Relaxed structures: P-62m Pd2Si(11-21) on R-3c Ga2O3(01-12)

1 cell of Pd2Si(11-21) on 2 of Ga2O3(01-12), with [2-1-1-3] along [20-2-1]; the film is strained by +4.8% and −5.0% in the plane and +0.7% along its normal. The learned potential PET-MAD placed the film on the substrate, for up to three pairs of terminations. DFT then relaxed up to 6 Å on each side of the interface, with the rest of the substrate held and the rest of the film rigid, and the same atoms of each slab alone.

The strained slab of P-62m Pd2Si(11-21) alone (30 Pd and 15 Si atoms), relaxed in r2SCAN+rVV10:
45
Lattice="4.9855 5.3197 0 -4.9855 5.3197 0 0 0 24" pbc="T T F"
Pd -0.734 1.747 6.819
Si 1.239 3.08 6.839
Si 1.403 6.669 6.798
Pd -0.631 7.887 6.845
Pd -2.884 3.521 7.134
Pd -0.297 4.912 7.118
Pd -2.93 6.274 7.144
Si 0.127 10.166 7.388
Pd 2.623 4.833 7.609
Si -1.097 3.17 8.776
Si -1.144 6.571 8.814
Pd 1.861 2.676 9.288
Pd 1.903 7.09 9.288
Pd -0.366 0.942 9.462
Pd -0.378 8.79 9.465
Pd -2.813 4.847 9.654
Pd 0.111 4.877 9.971
Si 2.655 4.876 10.103
Si 1.139 1.282 11.314
Si 1.137 8.46 11.311
Pd -0.997 2.72 11.541
Pd -1.01 7.013 11.531
Pd 1.776 3.47 11.924
Pd 1.783 6.281 11.924
Pd 4.338 4.867 11.991
Pd -2.751 4.87 12.493
Si -0.169 4.877 12.473
Si 3.415 6.61 13.672
Si -1.576 8.459 13.673
Pd 1.338 1.75 14.081
Pd 1.341 7.993 14.085
Pd -0.885 3.463 14.278
Pd -0.889 6.286 14.276
Pd 1.658 4.877 14.382
Pd -0.363 10.193 14.75
Si -2.853 4.872 15.016
Si 0.536 3.118 16.207
Si 0.537 6.625 16.202
Pd 3.344 6.966 16.211
Pd -1.644 8.1 16.207
Pd -1.134 4.873 16.692
Pd -3.84 6.265 16.788
Pd 1.144 8.796 16.789
Si 4.157 4.871 17.148
Pd 1.746 4.872 17.207
